Relaxed structures from a DFT study of Ni on Si's site in SiC (P63mc)

They can include metastable forms and reference structures, such as a clean host or a free molecule. Learned potentials proposed many of the starting structures, and made any amorphous part.

A periodic cell (C48NiSi47, charge -3, net moment 1 μB), relaxed in HSE06:
96
Lattice="0 0 10.0772 9.2335 5.3309 0 0 10.6619 0" pbc="T T T"
Si 0.001 0.009 0.041
Si 1.534 2.662 0.045
Si 4.616 2.673 0.007
Si 0.002 5.318 0.004
Si 3.085 5.326 0.007
Si 6.169 5.338 0.004
Si 1.532 7.997 0.005
Si 4.624 8.005 0.009
Si 7.704 7.992 0.039
Si 3.068 10.669 0.006
Si 6.153 10.655 0.006
Si 7.705 13.328 0.009
C 1.673 2.743 1.844
C 7.577 8.056 1.836
C 9.226 15.858 1.838
C 0.002 5.329 1.886
C 6.154 5.329 1.884
C 3.089 5.355 1.891
C 1.546 7.978 1.89
C 4.597 8 1.893
C 3.077 10.664 1.888
C 6.144 10.677 1.891
C 4.644 13.325 1.891
C 7.687 13.309 1.893
Ni 0.006 1.779 2.481
Si 3.058 1.802 2.505
Si 1.549 4.411 2.506
Si 4.618 4.444 2.504
Si 7.725 4.463 2.504
Si 3.078 7.112 2.508
Si 6.19 7.124 2.502
Si 7.689 9.738 2.498
Si 1.505 9.783 2.499
Si 4.61 9.775 2.508
Si 6.159 12.436 2.509
Si 9.231 12.432 2.507
C 3.083 1.78 4.413
C 1.546 4.445 4.413
C 4.619 4.444 4.408
C 0.002 7.107 4.41
C 3.08 7.111 4.41
C 6.154 7.11 4.409
C 1.538 9.771 4.409
C 4.617 9.775 4.411
C 7.694 9.773 4.407
C 6.158 12.438 4.41
C 7.695 15.1 4.411
C 0.004 1.779 4.547
Si 1.511 2.65 5.029
Si 4.615 2.664 5.027
Si 0.003 5.32 5.021
Si 3.077 5.33 5.027
Si 6.168 5.338 5.021
Si 9.232 5.37 5.024
Si 1.541 8.003 5.026
Si 4.625 7.996 5.027
Si 7.729 7.976 5.022
Si 3.07 10.668 5.022
Si 6.164 10.659 5.026
Si 7.697 13.333 5.027
C 1.563 2.678 6.939
C 0.002 5.329 6.918
C 3.086 5.336 6.918
C 6.161 5.333 6.918
C 1.543 7.99 6.918
C 4.614 7.999 6.919
C 7.68 8.009 6.934
C 0.004 10.64 6.936
C 3.077 10.663 6.919
C 6.153 10.668 6.918
C 4.625 13.329 6.919
C 7.695 13.323 6.92
Si 1.534 0.895 7.563
Si 0.006 3.545 7.562
Si 3.089 3.56 7.565
Si 6.162 3.557 7.556
Si 1.542 6.215 7.555
Si 4.625 6.223 7.556
Si 7.708 6.226 7.559
Si 0.004 8.878 7.562
Si 3.077 8.887 7.556
Si 6.155 8.89 7.561
Si 7.698 11.547 7.556
Si 4.615 11.554 7.556
C 0.005 3.558 9.446
C 3.097 3.564 9.435
C 1.546 6.218 9.45
C 4.622 6.227 9.45
C 7.695 6.219 9.443
C 0.004 8.869 9.433
C 6.145 8.896 9.432
C 7.694 11.548 9.45
C 1.545 11.551 9.447
C 6.165 14.216 9.45
C 3.077 8.885 9.45
C 4.618 11.555 9.45

A periodic cell (C48NiSi47, charge +1, net moment 1 μB), relaxed in DD-RSH-CAM:
96
Lattice="0 0 10.0772 9.2335 5.3309 0 0 10.6619 0" pbc="T T T"
C 1.695 2.759 1.817
C 3.084 5.345 1.879
C 6.149 5.329 1.887
C 1.531 7.994 1.884
C 4.601 8.001 1.885
C 7.589 8.041 1.855
C 3.074 10.661 1.886
C 6.145 10.661 1.883
C 9.229 10.664 1.886
C 4.627 13.33 1.88
C 7.687 13.315 1.886
C 9.217 15.887 1.856
Ni 0.062 1.816 2.483
Si 4.614 4.444 2.521
Si 7.671 4.43 2.529
Si 1.543 4.488 2.527
Si 3.075 7.117 2.524
Si 6.131 7.096 2.529
Si 1.552 9.765 2.534
Si 4.612 9.769 2.521
Si 7.692 9.793 2.533
Si 3.116 12.422 2.528
Si 6.159 12.435 2.524
Si 9.225 12.443 2.522
C 1.534 4.446 4.41
C 4.612 4.442 4.412
C 3.07 7.107 4.413
C 6.139 7.106 4.415
C 1.534 9.768 4.417
C 4.608 9.772 4.414
C 7.685 9.777 4.416
C 3.077 12.436 4.411
C 6.148 12.436 4.413
C 9.226 12.437 4.415
C 7.682 15.095 4.415
C 9.214 7.099 4.516
Si 1.554 2.676 5.032
Si 4.615 2.667 5.036
Si 3.076 5.333 5.035
Si 6.149 5.329 5.042
Si 1.532 7.99 5.039
Si 4.604 7.997 5.04
Si 7.662 8.005 5.037
Si 3.072 10.659 5.042
Si 6.145 10.663 5.039
Si 9.227 10.663 5.041
Si 7.687 13.321 5.04
Si 9.222 15.965 5.038
C 1.533 2.664 6.926
C 3.075 5.336 6.92
C 6.15 5.331 6.926
C 1.533 7.993 6.925
C 4.609 7.997 6.926
C 7.685 7.999 6.931
C 3.074 10.659 6.926
C 6.148 10.663 6.925
C 9.227 10.664 6.925
C 4.616 13.326 6.92
C 7.688 13.323 6.926
C 9.227 15.986 6.932
Si 3.085 3.561 7.537
Si 7.687 6.218 7.547
Si 9.226 8.89 7.545
Si 1.537 11.544 7.545
Si 6.152 3.554 7.555
Si 1.536 6.218 7.555
Si 4.613 6.221 7.556
Si 3.071 8.882 7.557
Si 6.143 8.89 7.552
Si 7.688 11.549 7.558
Si 4.612 11.551 7.554
Si 9.228 14.205 7.552
C 1.536 0.89 9.445
C 3.091 3.564 9.432
C 7.69 6.22 9.445
C 6.146 8.889 9.449
C 9.232 8.886 9.445
C 4.612 11.552 9.45
C 9.229 14.209 9.449
C 6.157 3.556 9.45
C 1.536 6.219 9.45
C 4.618 6.224 9.451
C 3.072 8.888 9.451
C 7.692 11.548 9.452
Si 1.546 2.672 10.02
Si 9.226 5.333 10.049
Si 7.69 7.994 10.048
Si 3.077 5.338 10.067
Si 6.15 5.33 10.074
Si 1.537 7.996 10.072
Si 4.608 7.997 10.074
Si 3.076 10.662 10.072
Si 6.151 10.665 10.072
Si 9.23 10.665 10.071
Si 4.62 13.326 10.067
Si 7.688 13.324 10.075

A periodic cell (C48NiSi47, net moment 2 μB), relaxed in DD-RSH-CAM:
96
Lattice="0 0 10.0772 9.2335 5.3309 0 0 10.6619 0" pbc="T T T"
Si 1.539 2.664 0.002
Si 0 5.329 0
Si 3.078 5.332 0.002
Si 3.076 10.662 -0.001
Si 4.618 13.325 0.001
C 7.593 8.026 1.835
C 9.201 15.911 1.841
C 1.617 2.718 1.869
C 0.004 5.335 1.89
C 3.08 5.343 1.89
C 6.144 5.321 1.885
C 1.533 8.002 1.886
C 4.603 7.996 1.886
C 3.078 10.662 1.889
C 6.153 10.652 1.886
C 4.624 13.321 1.89
C 7.684 13.313 1.886
Ni 0.03 1.787 2.537
Si 4.611 4.439 2.521
Si 1.549 4.452 2.525
Si 3.074 7.111 2.521
Si 6.138 7.091 2.523
Si 1.536 9.784 2.521
Si 4.616 9.766 2.519
Si 7.709 9.778 2.528
Si 3.085 12.442 2.525
Si 6.157 12.434 2.521
Si 9.228 12.444 2.518
Si 7.683 15.094 2.516
C 4.613 4.44 4.414
C 1.543 4.451 4.42
C -0.001 7.112 4.411
C 3.076 7.11 4.412
C 6.152 7.105 4.414
C 1.54 9.776 4.411
C 4.619 9.771 4.413
C 7.698 9.776 4.415
C 3.084 12.439 4.42
C 6.155 12.436 4.412
C 7.69 15.101 4.411
C 0.011 1.787 4.511
Si 0.004 5.336 5.039
Si 3.08 5.334 5.043
Si 6.153 5.327 5.035
Si 9.232 5.33 5.037
Si 1.539 8 5.035
Si 4.616 7.995 5.037
Si 7.693 7.997 5.043
Si 3.081 10.662 5.037
Si 6.157 10.661 5.037
Si 4.619 13.326 5.042
Si 7.693 13.327 5.036
Si 1.549 2.673 5.051
C 1.549 2.67 6.94
C 0.002 5.333 6.926
C 3.079 5.332 6.93
C 6.153 5.328 6.922
C 1.54 7.997 6.923
C 4.615 7.996 6.924
C 7.692 7.998 6.933
C 0.001 10.657 6.928
C 3.08 10.662 6.925
C 6.157 10.661 6.924
C 4.619 13.326 6.93
C 7.694 13.324 6.923
Si 7.692 6.215 7.549
Si 0.005 3.556 7.558
Si 3.084 3.556 7.564
Si 1.541 6.222 7.558
Si 4.618 6.22 7.556
Si 0 8.881 7.55
Si 3.078 8.886 7.555
Si 6.153 8.885 7.551
Si 4.619 11.549 7.558
Si 7.696 11.549 7.556
Si 1.542 11.551 7.558
Si 6.158 14.214 7.556
C 7.689 6.213 9.439
C 6.149 8.885 9.441
C 9.231 14.207 9.437
C 0.002 3.556 9.451
C 3.085 3.557 9.454
C 1.54 6.221 9.454
C 4.616 6.221 9.452
C 3.076 8.885 9.451
C 1.541 11.548 9.451
C 4.62 11.548 9.454
C 7.695 11.547 9.451
C 6.157 14.213 9.452
Si 7.693 7.989 10.048
Si 6.153 5.328 10.072
Si 1.535 8 10.073
Si 4.614 7.997 10.073
Si 6.158 10.656 10.073
Si 7.695 13.324 10.074
Si 9.228 15.988 10.06

A periodic cell (C48NiSi47, charge -1, net moment 3 μB), relaxed in DD-RSH-CAM:
96
Lattice="0 0 10.0772 9.2335 5.3309 0 0 10.6619 0" pbc="T T T"
Si 1.55 2.672 0.008
Si 4.618 2.669 0.002
Si 0.001 5.324 0.003
Si 3.082 5.33 0.002
Si 6.159 5.332 0.002
Si 1.536 7.994 0.002
Si 4.614 8.001 0.002
Si 7.685 8.002 0.006
Si 0 10.651 0.006
Si 3.073 10.666 0.003
Si 6.152 10.66 0.002
Si 7.698 13.323 0.002
C 1.611 2.707 1.858
C 0 5.327 1.89
C 3.087 5.343 1.889
C 6.157 5.331 1.89
C 1.542 7.983 1.889
C 4.599 8 1.889
C 7.618 8.037 1.857
C 3.075 10.664 1.89
C 6.145 10.671 1.889
C 4.632 13.328 1.889
C 7.69 13.311 1.889
C 9.231 15.907 1.857
Si 3.075 1.79 2.51
Si 1.549 4.434 2.51
Si 4.617 4.442 2.515
Si 3.075 7.108 2.516
Si 6.153 7.119 2.51
Ni 9.231 7.107 2.515
Si 1.526 9.769 2.51
Si 4.611 9.775 2.514
Si 7.684 9.765 2.51
Si 6.155 12.436 2.516
Si 9.232 12.433 2.514
Si 7.703 15.097 2.51
C 3.078 1.779 4.413
C 1.541 4.441 4.412
C 4.617 4.442 4.412
C -0.001 7.106 4.412
C 3.076 7.109 4.412
C 6.153 7.11 4.412
C 1.535 9.773 4.412
C 4.615 9.773 4.413
C 7.692 9.77 4.411
C 6.156 12.437 4.412
C 7.695 15.102 4.412
C 9.232 7.107 4.503
Si 1.528 2.658 5.043
Si 0 5.326 5.031
Si 3.077 5.331 5.032
Si 6.16 5.333 5.032
Si 9.232 5.343 5.045
Si 1.538 7.999 5.033
Si 4.617 7.995 5.034
Si 7.704 7.988 5.045
Si 3.074 10.664 5.032
Si 6.158 10.659 5.033
Si 4.617 13.326 5.033
Si 7.695 13.328 5.034
C 1.55 2.671 6.939
C 0.001 5.327 6.923
C 3.08 5.333 6.922
C 6.157 5.332 6.924
C 1.54 7.992 6.923
C 4.612 7.998 6.923
C 7.684 8.002 6.94
C 0 10.649 6.94
C 3.076 10.664 6.924
C 6.153 10.663 6.922
C 4.62 13.328 6.922
C 7.694 13.322 6.923
Si 1.536 0.891 7.563
Si 0.001 3.549 7.563
Si 3.086 3.558 7.559
Si 1.54 6.217 7.557
Si 4.619 6.221 7.556
Si 7.699 6.221 7.562
Si 0.001 8.877 7.559
Si 3.075 8.887 7.557
Si 6.15 8.888 7.559
Si 7.695 11.546 7.556
Si 4.616 11.552 7.557
Si 6.16 14.216 7.556
C 3.093 3.562 9.442
C 0.001 8.872 9.442
C 6.144 8.891 9.443
C 1.539 0.891 9.455
C 0.002 3.552 9.455
C 1.542 6.217 9.452
C 4.619 6.224 9.452
C 7.695 6.22 9.455
C 3.075 8.887 9.452
C 7.695 11.546 9.452
C 4.617 11.554 9.452
C 6.162 14.215 9.452

A periodic cell (C48NiSi47, charge -2, net moment 2 μB), relaxed in DD-RSH-CAM:
96
Lattice="0 0 10.0772 9.2335 5.3309 0 0 10.6619 0" pbc="T T T"
Si 1.55 2.672 0.026
Si 4.621 2.674 0.004
Si 0 5.318 0.005
Si 3.087 5.33 0.005
Si 6.165 5.336 0.002
Si 1.535 7.99 0.003
Si 4.614 8.004 0.002
Si 7.681 8.002 0.021
Si 3.067 10.669 0.005
Si 6.148 10.661 0.003
Si 7.701 13.321 0.002
Si 9.232 15.978 0.021
C 1.652 2.731 1.841
C 7.58 8.058 1.834
C 9.23 15.862 1.834
C -0.001 5.324 1.89
C 6.159 5.333 1.887
C 3.095 5.351 1.89
C 1.544 7.973 1.889
C 4.588 8.004 1.888
C 3.072 10.665 1.89
C 6.137 10.677 1.889
C 4.643 13.332 1.89
C 7.687 13.298 1.888
Si 3.071 1.801 2.503
Si 1.556 4.425 2.503
Si 4.623 4.446 2.51
Si 3.073 7.109 2.514
Si 6.158 7.131 2.495
Si 1.512 9.769 2.498
Si 4.605 9.778 2.51
Si 7.677 9.752 2.498
Si 6.154 12.434 2.513
Si 9.232 12.427 2.51
Si 7.715 15.094 2.495
Ni 9.23 7.105 2.56
C 3.076 1.78 4.414
C 1.54 4.439 4.414
C 4.617 4.442 4.411
C -0.001 7.106 4.41
C 3.076 7.108 4.411
C 6.155 7.111 4.406
C 1.534 9.773 4.409
C 4.614 9.774 4.41
C 7.691 9.77 4.408
C 6.155 12.438 4.41
C 7.698 15.103 4.406
C 0.001 1.778 4.607
Si 4.614 2.664 5.03
Si 3.075 5.329 5.029
Si 6.164 5.335 5.022
Si 1.538 8.001 5.028
Si 4.62 7.995 5.027
Si 3.071 10.665 5.026
Si 6.158 10.659 5.028
Si 9.232 10.654 5.025
Si 7.695 13.331 5.027
Si 0 0.016 5.055
Si 1.524 2.657 5.059
Si 7.708 7.988 5.054
C 4.621 2.667 6.92
C 0 5.327 6.92
C 3.081 5.332 6.92
C 6.158 5.332 6.917
C 1.54 7.99 6.919
C 4.612 7.998 6.918
C 7.675 8.008 6.95
C 3.076 10.663 6.921
C 6.151 10.665 6.918
C 7.695 13.322 6.917
C 1.558 2.676 6.956
C 0.001 10.639 6.951
Si 1.536 0.889 7.571
Si 3.089 3.559 7.569
Si 1.54 6.214 7.556
Si 4.621 6.221 7.553
Si 7.7 6.222 7.566
Si 0.002 8.873 7.563
Si 3.075 8.886 7.554
Si 6.146 8.891 7.562
Si 9.232 8.879 7.57
Si 7.694 11.547 7.554
Si 4.614 11.553 7.556
Si 6.161 14.217 7.553
C 3.1 3.566 9.441
C 4.622 6.227 9.448
C 0.003 8.86 9.435
C 3.072 8.887 9.449
C 6.135 8.899 9.435
C 7.694 11.544 9.448
C 6.166 14.216 9.447
C 1.538 0.891 9.456
C 0.001 3.551 9.456
C 1.543 6.212 9.45
C 7.697 6.22 9.452
C 4.614 11.557 9.45

A periodic cell (C48NiSi47, charge -4), relaxed in DD-RSH-CAM:
96
Lattice="0 0 10.0772 9.2335 5.3309 0 0 10.6619 0" pbc="T T T"
Si 4.621 2.673 0.021
Si 0.004 5.317 0.014
Si 3.088 5.33 0.02
Si 6.172 5.338 0.016
Si 1.539 7.996 0.022
Si 4.623 8.003 0.023
Si 3.069 10.67 0.014
Si 6.156 10.66 0.023
Si 7.705 13.328 0.022
Si 0.009 0.022 0.064
Si 1.529 2.657 0.055
Si 7.72 7.989 0.065
C 1.665 2.731 1.852
C 0 5.331 1.899
C 3.087 5.348 1.899
C 6.159 5.332 1.898
C 1.553 7.971 1.904
C 4.595 7.996 1.903
C 7.56 8.087 1.863
C 0.017 10.503 1.859
C 3.083 10.658 1.899
C 6.142 10.685 1.904
C 4.64 13.325 1.901
C 7.685 13.309 1.901
Si 3.054 1.795 2.509
Si 1.542 4.406 2.508
Si 4.613 4.439 2.511
Si 0.001 7.107 2.517
Si 3.075 7.105 2.509
Si 6.186 7.129 2.514
Ni 9.219 7.105 2.451
Si 7.683 9.749 2.513
Si 1.514 9.773 2.511
Si 4.617 9.773 2.518
Si 6.153 12.439 2.509
Si 7.73 15.123 2.513
C 3.072 1.776 4.416
C 1.534 4.44 4.417
C 4.613 4.443 4.416
C 3.071 7.106 4.42
C 6.146 7.111 4.42
C 1.536 9.769 4.418
C 4.61 9.772 4.42
C 7.687 9.777 4.419
C 6.148 12.437 4.42
C 9.227 12.437 4.419
C 7.691 15.098 4.419
C 9.219 7.105 4.515
Si 1.498 2.644 5.026
Si 4.604 2.665 5.037
Si 3.07 5.323 5.038
Si 6.161 5.337 5.029
Si 9.23 5.362 5.031
Si 1.532 8.002 5.038
Si 4.617 7.994 5.039
Si 7.716 7.982 5.033
Si 3.066 10.666 5.03
Si 6.156 10.656 5.039
Si 9.23 10.651 5.03
Si 7.691 13.331 5.039
C 1.549 2.671 6.94
C 4.62 2.668 6.929
C 0 5.331 6.925
C 3.082 5.332 6.93
C 6.157 5.332 6.926
C 1.536 7.989 6.932
C 4.605 7.996 6.934
C 7.675 8.006 6.943
C 3.077 10.662 6.925
C 6.147 10.663 6.932
C 7.687 13.318 6.933
C 9.232 15.971 6.942
Si 1.531 0.893 7.571
Si 0 3.544 7.572
Si 3.078 3.554 7.571
Si 6.16 3.557 7.57
Si 1.54 6.212 7.569
Si 4.621 6.222 7.57
Si 7.703 6.223 7.577
Si 3.072 8.885 7.569
Si 6.151 8.884 7.574
Si 7.692 11.544 7.569
Si 4.611 11.554 7.568
Si 9.229 14.212 7.573
C 3.099 3.563 9.446
C 0.009 8.874 9.447
C 6.153 8.894 9.448
C 0.008 3.561 9.454
C 1.548 6.217 9.459
C 4.629 6.227 9.462
C 7.698 6.218 9.457
C 3.079 8.889 9.462
C 7.7 11.546 9.462
C 1.551 11.55 9.453
C 4.62 11.556 9.459
C 6.169 14.219 9.461

A periodic cell (C48NiSi47, charge -3, net moment 1 μB), relaxed in DD-RSH-CAM:
96
Lattice="0 0 10.0772 9.2335 5.3309 0 0 10.6619 0" pbc="T T T"
Si 1.563 2.679 0.01
Si 0.005 5.322 0.001
Si 6.172 5.34 0.003
Si 1.54 7.991 0
Si 4.619 8.007 0.002
Si 7.686 8.006 0.025
Si 0.005 10.648 0.026
Si 3.073 10.67 0.001
Si 6.152 10.665 0
Si 7.705 13.323 0.002
C 1.69 2.752 1.823
C 7.582 8.057 1.847
C 9.23 15.864 1.848
C 0.001 5.321 1.887
C 6.167 5.337 1.889
C 3.099 5.354 1.887
C 1.547 7.971 1.888
C 4.595 8.003 1.89
C 3.07 10.667 1.887
C 6.138 10.68 1.888
C 4.649 13.333 1.887
C 7.691 13.305 1.89
Ni 0.036 1.797 2.517
Si 3.08 1.802 2.502
Si 1.562 4.431 2.502
Si 4.629 4.449 2.511
Si 3.079 7.111 2.513
Si 6.169 7.132 2.508
Si 1.51 9.765 2.505
Si 4.605 9.778 2.512
Si 7.674 9.752 2.505
Si 6.159 12.438 2.513
Si 9.232 12.426 2.512
Si 7.722 15.103 2.508
C 3.074 1.78 4.408
C 1.54 4.437 4.408
C 4.618 4.443 4.409
C 3.076 7.108 4.409
C 6.153 7.11 4.413
C 1.531 9.771 4.411
C 4.611 9.774 4.41
C 7.689 9.768 4.41
C 6.154 12.436 4.409
C 9.231 12.433 4.41
C 7.695 15.101 4.413
C 9.222 7.101 4.561
Si 1.513 2.65 5.05
Si 4.613 2.663 5.029
Si 3.075 5.328 5.029
Si 6.163 5.335 5.028
Si 1.537 7.999 5.03
Si 4.619 7.995 5.031
Si 3.067 10.666 5.026
Si 6.158 10.658 5.03
Si 9.232 10.65 5.026
Si 7.695 13.33 5.031
Si 9.229 5.354 5.05
Si 7.712 7.981 5.05
C 1.554 2.674 6.945
C 3.082 5.334 6.915
C 6.159 5.332 6.921
C 1.538 7.988 6.917
C 4.611 7.999 6.918
C 7.676 8.006 6.948
C -0.001 10.639 6.948
C 3.072 10.662 6.919
C 6.149 10.664 6.917
C 9.231 10.656 6.919
C 4.622 13.328 6.915
C 7.694 13.32 6.918
Si 3.091 3.561 7.549
Si 1.542 6.214 7.545
Si 4.623 6.224 7.546
Si 3.076 8.886 7.547
Si 7.695 11.546 7.546
Si 4.614 11.554 7.545
Si 6.164 14.218 7.546
Si 1.535 0.891 7.561
Si 0.002 3.548 7.561
Si 7.703 6.223 7.564
Si 0.002 8.874 7.554
Si 6.148 8.891 7.554
C 3.108 3.57 9.426
C 1.548 6.215 9.444
C 4.631 6.23 9.445
C 0.008 8.867 9.434
C 3.077 8.89 9.446
C 6.145 8.899 9.434
C 7.699 11.546 9.446
C 4.618 11.559 9.445
C 6.173 14.222 9.445
C 1.544 0.894 9.454
C 0.008 3.554 9.454
C 7.706 6.225 9.456
Si 4.629 2.676 10.075
Si 3.093 5.335 10.075

A periodic cell (C48NiSi47, charge +2), relaxed in DD-RSH-CAM:
96
Lattice="0 0 10.0772 9.2335 5.3309 0 0 10.6619 0" pbc="T T T"
Si 3.068 5.335 0
Si 4.615 7.992 0
Si 4.612 13.322 0
Si 7.687 13.335 0
C 1.523 2.659 1.893
C 4.595 2.663 1.89
C 3.063 5.32 1.89
C 6.142 5.329 1.893
C 1.534 8.01 1.888
C 4.616 8.002 1.89
C 7.664 8.023 1.88
C 0.004 10.64 1.882
C 3.086 10.658 1.888
C 6.157 10.66 1.888
C 9.232 10.679 1.889
C 7.696 13.335 1.89
Si 4.603 4.438 2.534
Si 7.655 4.445 2.548
Si 1.513 4.475 2.548
Si 3.077 7.108 2.538
Si 6.132 7.081 2.547
Ni 9.211 7.105 2.503
Si 1.581 9.775 2.549
Si 4.626 9.77 2.533
Si 7.713 9.818 2.548
Si 3.09 12.405 2.549
Si 6.154 12.446 2.537
Si 9.231 12.457 2.533
C 4.614 4.444 4.422
C 7.684 4.44 4.423
C 1.538 4.455 4.422
C 3.076 7.11 4.424
C 6.143 7.109 4.423
C 9.232 7.113 4.408
C 1.544 9.77 4.423
C 4.614 9.776 4.423
C 7.69 9.79 4.422
C 3.083 12.437 4.423
C 6.152 12.443 4.423
C 9.231 12.444 4.422
Si 1.571 2.689 5.026
Si 7.657 8.023 5.024
Si 7.691 13.323 5.049
Si 9.232 15.957 5.025
Si 4.619 2.672 5.051
Si -0.001 5.342 5.053
Si 3.083 5.337 5.051
Si 6.146 5.332 5.055
Si 1.539 7.991 5.05
Si 4.608 8.003 5.052
Si 3.081 10.661 5.055
Si 6.146 10.67 5.051
C 1.529 2.665 6.916
C 4.615 2.666 6.936
C 3.074 5.335 6.935
C 6.15 5.332 6.934
C 9.231 5.344 6.916
C 1.538 8.001 6.935
C 4.614 7.997 6.937
C 7.701 7.997 6.915
C 3.08 10.662 6.934
C 6.156 10.669 6.935
C 9.232 10.673 6.932
C 7.69 13.333 6.934
Si 0 3.568 7.54
Si 7.686 6.221 7.541
Si 6.152 8.891 7.548
Si 1.545 11.55 7.54
Si 3.079 3.559 7.553
Si 6.151 3.557 7.566
Si 1.538 6.226 7.565
Si 4.613 6.22 7.566
Si 3.078 8.887 7.565
Si 4.617 11.552 7.565
Si 7.694 11.558 7.564
Si 9.232 14.217 7.55
C 1.54 0.891 9.441
C 7.691 6.224 9.443
C 9.232 8.893 9.44
C 3.068 3.552 9.464
C 6.149 3.558 9.461
C 1.536 6.227 9.459
C 4.613 6.218 9.461
C 3.081 8.889 9.459
C 6.157 8.886 9.458
C 4.617 11.549 9.459
C 7.697 11.558 9.459
C 9.231 14.226 9.46
Si 1.515 2.657 10.04
Si 9.232 5.354 10.035
Si 7.708 7.995 10.033
Si 6.148 5.33 10.075
Si 1.542 8.005 10.075
Si 3.081 10.662 10.072
Si 6.161 10.669 10.075
Si 9.232 10.674 10.073
